Relaxed crystal structures

ZnCN2 (P3121), relaxed in r2SCAN+rVV10:
{"group": "P3_121", "cell": {"a": 6.017, "c": 5.32}, "sites": [["Zn", "3a", 0.4565, 0, "1/3"], ["C", "3b", 0.6328, 0, "5/6"], ["N", "6c", 0.5849, 0.8966, 0.04]]}

ZnCN2 (Fdd2), relaxed in r2SCAN+rVV10:
{"group": "Fdd2", "cell": {"a": 7.642, "b": 5.371, "c": 9.965}, "sites": [["Zn", "8a", 0, 0, 0], ["C", "8a", 0, 0, 0.6173], ["N", "16b", 0.0433, 0.2809, 0.1234]]}

ZnCN2 (Fdd2), relaxed in r2SCAN:
{"group": "Fdd2", "cell": {"a": 7.825, "b": 5.338, "c": 10.011}, "sites": [["Zn", "8a", 0, 0, 0], ["C", "8a", 0, 0, 0.6192], ["N", "16b", 0.0469, 0.2815, 0.1242]]}
